Relaxed structures: amorphous Fe74B16Co10

A learned potential made each cell by melting and quenching, and DFT then relaxed it at 0 K.

A cell of the glass, with its volume free (16 B, 10 Co and 74 Fe atoms), relaxed in r2SCAN:
100
Lattice="10.2426 0 0 0 10.2426 0 0 0 10.2426" pbc="T T T"
Co 4.498 7.735 0.134
Fe 7.035 6.659 0.196
Fe 0.343 9.533 0.208
Fe 3.39 5.209 0.291
Fe 6.403 9.176 0.338
Co 1.864 3.359 0.638
Fe 9.409 6.825 0.622
B 2.26 0.463 0.679
Fe 5.957 1.396 0.657
Co 1.699 7.182 0.791
Fe 9.689 3.239 0.891
Co 8.398 0.506 0.956
Fe 4.226 10.008 1.302
Fe 0.488 1.232 1.518
B 6.347 3.204 1.734
Fe 7.78 4.785 1.758
Fe 0.388 5.2 1.821
Fe 4.285 3.466 1.871
Fe 5.373 5.785 1.868
B 0.089 8.048 2.035
Fe 8.275 8.556 1.962
B 6.639 10.18 2.123
Fe 1.802 9.359 2.296
B 9.943 9.76 2.332
Fe 2.87 1.529 2.359
B 7.281 6.733 2.374
Fe 3.461 7.522 2.399
Fe 5.829 8.19 2.524
Fe 8.032 2.507 2.61
Fe 2.619 5.12 2.567
Fe 0.949 3.04 2.882
Fe 5.418 1.565 3.008
B 9.399 4.086 3.021
Fe 9.129 6.352 3.232
Co 1.256 6.95 3.235
Fe 8.423 0.37 3.439
B 4.387 5.277 3.641
Co 5.906 3.78 3.706
Fe 3.894 9.925 3.791
B 7.685 7.788 3.876
Fe 0.638 0.696 3.967
Fe 3.302 3.306 4.05
Fe 9.825 8.629 4.212
Fe 6.266 9.945 4.232
Fe 6.398 6.085 4.252
Fe 8.041 4.43 4.533
Fe 0.57 4.709 4.646
Fe 4.485 7.556 4.58
Fe 9.466 2.498 4.732
B 1.355 2.6 4.804
Fe 2.065 8.724 4.763
Co 7.209 1.893 4.898
Fe 2.699 5.948 4.899
B 0.791 6.883 5.208
Fe 2.542 0.962 5.409
Fe 4.802 1.866 5.429
Fe 4.654 4.712 5.623
Fe 8.884 6.591 5.598
Fe 6.609 8.125 5.663
Fe 8.886 0.217 5.852
B 0.726 10.1 5.905
Fe 2.472 3.592 6.236
Fe 6.596 3.496 6.356
Fe 4.296 9.435 6.365
Fe 9.09 4.287 6.637
Fe 0.18 8.259 6.578
Fe 6.394 0.392 6.746
Fe 2.458 7.55 6.736
Fe 0.715 1.975 6.766
Co 6.924 6.017 6.838
Fe 4.689 6.807 6.805
B 3.082 5.412 7.032
Fe 0.885 5.626 7.046
Fe 8.241 8.523 7.25
Fe 8.332 2.096 7.459
Fe 2.11 9.837 7.53
Fe 3.479 1.703 7.573
Co 4.501 4.07 7.928
Fe 9.944 0.006 8.117
B 3.954 8.255 8.233
Fe 6.14 8.34 8.247
Fe 8.924 6.249 8.321
Fe 5.871 2.223 8.439
Fe 2.213 3.802 8.547
Fe 7.31 4.437 8.517
Fe 9.909 3.497 8.737
Co 2.813 6.54 8.767
Fe 0.612 7.746 8.797
Fe 7.487 0.379 8.919
Fe 4.713 10.209 8.921
Fe 5.3 6.055 8.979
Fe 1.305 1.526 9.355
B 9.429 1.489 9.649
Fe 8.516 8.541 9.573
Fe 0.748 5.373 9.679
Fe 2.628 9.005 9.805
Fe 3.703 2.105 10.015
Fe 7.733 2.725 10.08
B 8.779 4.895 10.076
Fe 5.632 3.999 10.211

A cell of the glass, with its volume free (16 B, 10 Co and 74 Fe atoms), relaxed in r2SCAN:
100
Lattice="10.2657 0 0 0 10.2657 0 0 0 10.2657" pbc="T T T"
Fe 8.072 8.169 0.102
Fe 5.971 0.349 0.194
Fe 0.189 8.46 0.271
Fe 1.7 2.324 0.382
B 2.243 7.946 0.649
Fe 4.197 9.087 0.754
Co 2.568 4.425 0.922
Fe 9.433 6.09 0.862
Fe 8.469 0.078 0.961
Fe 4.418 2.9 1.034
Fe 6.142 4.783 1.093
Fe 9.461 2.396 1.33
Fe 7.056 2.467 1.289
Co 3.597 6.702 1.547
Fe 3.307 0.847 1.791
B 5.294 7.677 1.836
Fe 0.638 0.597 1.892
Fe 0.425 4.35 2.031
Fe 7.397 6.608 1.971
Fe 1.103 6.683 2.097
Fe 6.82 8.928 2.141
Fe 1.847 8.897 2.431
Fe 9.335 8.428 2.483
Fe 5.758 0.824 2.564
Fe 8.285 4.203 2.728
B 2.415 5.236 2.677
B 9.422 6.209 2.887
B 4.356 2.454 2.988
Fe 2.304 2.763 2.97
Fe 4.347 4.66 3.029
Fe 4.144 9.065 3.16
Fe 8.202 0.978 3.318
B 6.487 5.119 3.268
B 2.209 0.463 3.528
Co 6.186 3.047 3.605
Fe 5.416 6.812 3.584
Fe 0.004 2.439 3.781
Fe 2.863 6.943 3.886
Fe 0.296 10.114 4.093
Fe 7.928 6.753 4.285
Fe 6.183 9.239 4.332
Fe 4.075 1.028 4.381
Fe 0.378 7.361 4.386
Fe 1.699 4.645 4.492
Co 9.56 5.017 4.638
Fe 8.511 9.102 4.716
Co 3.977 3.318 4.925
B 4.398 8.014 4.938
Co 2.431 9.229 4.995
Fe 8.154 3.092 5.086
Fe 6.385 4.98 5.422
Fe 6.624 1.081 5.488
Fe 1.865 1.47 5.498
Fe 4.074 5.714 5.544
B 5.804 2.986 5.684
B 2.131 6.239 5.753
Fe 9.242 1.017 5.883
Fe 6.198 7.431 5.953
Fe 0.19 3.278 6.108
Fe 4.714 9.749 6.113
B 1.246 7.626 6.29
Fe 0.477 9.492 6.41
Fe 9.16 7.434 6.49
Fe 2.402 3.779 6.63
Co 0.51 5.677 6.698
Fe 3.369 7.758 6.678
Fe 7.319 9.402 6.739
Fe 4.029 1.872 7.003
Fe 8.552 4.859 7.002
Fe 6.997 2.908 7.336
Fe 4.808 4.163 7.29
B 7.891 0.893 7.543
Fe 2.822 9.976 7.643
Fe 9.251 2.459 7.832
Fe 5.074 6.485 7.778
Fe 2.705 5.726 7.872
Fe 5.841 0.791 7.989
Fe 1.455 1.754 8.087
Fe 7.331 7.465 8.202
Fe 1.114 7.93 8.288
Co 5.257 8.842 8.313
Fe 9.173 9.29 8.441
B 0.889 9.965 8.41
Fe 0.583 4.283 8.66
Fe 6.692 5.102 8.672
Fe 9.426 6.421 8.819
Fe 3.096 3.413 8.948
B 7.216 9.738 8.902
Fe 3.393 7.679 9.225
Fe 5.684 2.939 9.35
Fe 3.837 1.106 9.5
Co 7.843 1.557 9.486
B 10.093 2.652 9.672
Co 10.196 0.723 9.793
Fe 4.328 5.273 9.757
Fe 8.417 4.015 9.941
Fe 1.551 6.134 9.991
B 7.608 6.141 10.144
Fe 2.059 9.943 10.129
Fe 5.764 7.226 10.188

A cell of the glass, with its volume free (16 B, 10 Co and 74 Fe atoms), relaxed in r2SCAN:
100
Lattice="10.2639 0 0 0 10.2639 0 0 0 10.2639" pbc="T T T"
B 5.684 2.384 0.031
Fe 9.988 2.666 0.088
Fe 9.553 8.916 0.173
Fe 6.047 0.307 0.278
Fe 8.59 4.917 0.35
B 1.373 6.95 0.277
Fe 4.425 4.066 0.402
Fe 8.453 0.745 0.719
Fe 2.17 2.647 0.661
Co 2.466 5.352 0.937
B 7.522 9.173 1.028
Co 8.025 7.167 1.069
Fe 5.744 8.029 1.152
Fe 2.687 0.257 1.286
B 6.763 1.89 1.427
Fe 4.617 1.805 1.687
Fe 6.359 3.927 1.668
Fe 0.024 6.421 1.737
Fe 3.265 8.118 1.696
B 4.688 9.834 1.733
B 6.648 5.947 1.889
Fe 1.003 8.633 1.911
Fe 0.184 1.002 2.075
Fe 8.527 2.769 2.07
Fe 0.602 3.989 2.08
Fe 4.583 6.153 2.39
Co 8.921 8.97 2.468
Fe 6.662 0.005 2.742
Fe 3.624 3.92 2.658
Fe 8.375 5.068 2.917
Fe 2.129 2.011 3.096
Fe 2.066 5.893 3.143
B 9.002 7.08 3.254
Fe 6.909 7.374 3.367
Fe 4.151 0.63 3.579
Co 4.844 8.734 3.555
Fe 6.565 2.472 3.651
Co 2.019 9.845 3.749
B 10.237 9.762 3.706
Fe 6.192 4.954 3.924
Fe 9.895 2.952 4.075
Fe 8.596 0.851 4.178
B 0.533 1.062 4.255
Fe 0.033 5.418 4.315
Fe 2.929 7.682 4.277
Co 2.051 3.887 4.403
Fe 0.421 7.749 4.391
B 5.105 6.916 4.452
Fe 4.281 2.678 4.673
Fe 8.446 8.842 4.727
Fe 3.989 5.251 4.948
Fe 8.389 6.547 5.242
Fe 5.94 0.539 5.278
Fe 6.21 8.467 5.586
Fe 2.001 1.668 5.696
Fe 8.317 4.234 5.723
Fe 3.486 9.827 5.69
Fe 0.445 9.879 5.795
Co 1.961 5.847 5.93
Fe 7.572 1.999 6.129
Fe 0.589 3.816 6.138
Fe 6.188 6.156 6.075
Fe 5.836 3.765 6.245
Fe 9.839 1.763 6.272
B 9.708 8.102 6.263
Fe 4.07 7.517 6.36
Co 3.145 3.717 6.722
Fe 1.733 8.129 6.756
Fe 7.961 9.982 6.79
Fe 4.281 1.683 6.969
Fe 10.121 6.144 7.048
Fe 7.973 7.63 7.361
Fe 5.162 9.692 7.618
B 0.625 0.618 7.654
Fe 4.464 5.542 7.677
B 7.388 3.203 7.778
B 1.333 4.644 7.765
Fe 2.534 10.218 7.9
Fe 7.389 5.279 7.995
Fe 9.418 3.824 8.134
Fe 10.095 9.013 8.12
Fe 1.37 2.457 8.247
B 3.507 8.162 8.242
Fe 6.482 1.284 8.352
Fe 5.742 7.477 8.421
Fe 9.037 1.21 8.542
Fe 2.018 6.477 8.488
Fe 5.407 3.56 8.573
Fe 2.921 4.153 9.013
Fe 7.439 9.19 9.177
Co 9.707 6.803 9.342
Fe 3.867 1.582 9.387
B 7.644 6.915 9.369
Fe 1.859 8.618 9.594
Co 7.58 2.976 9.828
Fe 0.704 4.807 9.799
Fe 0.887 0.559 9.867
Fe 4.179 9.317 9.863
Fe 3.916 6.73 9.973
Fe 6.157 5.674 10.146

A cell of the glass, with its volume free (16 B, 10 Co and 74 Fe atoms), relaxed in r2SCAN:
100
Lattice="10.2541 0 0 0 10.2541 0 0 0 10.2541" pbc="T T T"
B 3.604 1.669 0.141
Fe 2.893 4.358 0.25
Fe 0.482 6.372 0.433
Fe 8.032 10.159 0.396
Fe 5.741 1.123 0.568
Fe 9.26 3.155 0.703
Fe 6.73 3.975 0.841
Fe 1.652 2.318 0.896
B 7.38 8.176 0.894
Fe 1.944 8.394 1.256
Fe 3.923 10.174 1.33
Co 10.119 0.648 1.409
Fe 4.767 5.161 1.544
Fe 4.333 7.743 1.559
B 1.837 0.212 1.733
Fe 9.243 8.384 1.745
Fe 4.33 2.613 1.833
Fe 7.539 1.797 1.95
Fe 8.572 5.626 1.903
Fe 2.539 6.096 1.965
Co 0.784 4.361 2.127
Fe 6.591 9.568 2.258
Fe 6.569 7.089 2.369
B 6.465 5.103 2.704
Fe 9.736 2.559 2.941
Fe 0.323 6.805 2.938
Fe 2.959 4.019 3.058
Fe 1.609 1.726 3.166
Fe 0.828 9.265 3.199
Co 7.781 3.729 3.276
Fe 5.152 1.005 3.369
Fe 8.985 0.13 3.526
Fe 4.725 8.72 3.633
Fe 2.96 10.157 3.576
Fe 4.792 6.122 3.781
Fe 5.391 3.689 3.926
B 1.54 5.399 3.892
Fe 8.411 7.889 3.946
Fe 2.587 7.388 3.977
Fe 9.568 4.965 4.336
Fe 7.245 1.592 4.362
B 6.281 7.588 4.357
Fe 7.232 5.706 4.668
Fe 3.397 2.224 4.753
Fe 6.591 9.6 4.868
Fe 1.194 3.546 4.97
Fe 0.803 0.723 5.214
B 5.484 2.034 5.247
Fe 9.285 2.433 5.201
Fe 0.032 8.456 5.278
Fe 3.241 4.951 5.371
Fe 0.865 6.257 5.711
Fe 2.423 9.053 5.655
Fe 4.548 0.182 5.815
B 8.999 6.517 5.785
Fe 4.699 7.698 5.808
Co 7.068 3.545 5.862
Fe 8.64 10.176 5.963
Fe 7.276 7.76 6.174
Co 5.458 5.299 6.286
B 2.631 3.05 6.548
Co 4.599 2.819 6.853
Fe 9.371 4.391 6.853
Fe 2.667 0.944 6.97
Fe 6.422 1.377 7.117
B 1.228 7.972 7.07
Fe 0.643 2.386 7.233
Fe 2.848 6.669 7.172
Co 8.621 1.917 7.311
Fe 1.614 4.563 7.3
Fe 9.361 8.032 7.403
Fe 5.958 9.291 7.449
Fe 7.819 6.03 7.606
Fe 0.675 9.958 7.556
Fe 3.519 8.884 7.911
Fe 5.386 6.831 8.036
Fe 3.885 4.697 8.092
Fe 6.632 4.069 8.238
Fe 0.173 6.214 8.199
B 7.225 7.903 8.325
Fe 8.238 9.917 8.329
Fe 4.415 0.652 8.704
Fe 2.588 2.517 8.737
B 9.224 3.222 8.714
B 2.052 5.731 9.045
B 6.459 0.385 9.055
Co 1.724 7.89 9.084
Fe 10.179 1.413 9.37
Fe 7.585 2.11 9.503
Fe 4.982 2.938 9.483
Fe 0.701 4.03 9.458
Co 8.598 4.96 9.573
B 5.106 5.001 9.712
Fe 8.629 7.457 9.728
Co 2.142 0.189 9.82
Fe 3.712 6.662 9.822
Fe 5.755 8.799 9.92
Fe 10.246 9.162 9.865
B 3.512 8.796 10.018
Fe 6.515 6.422 10.195
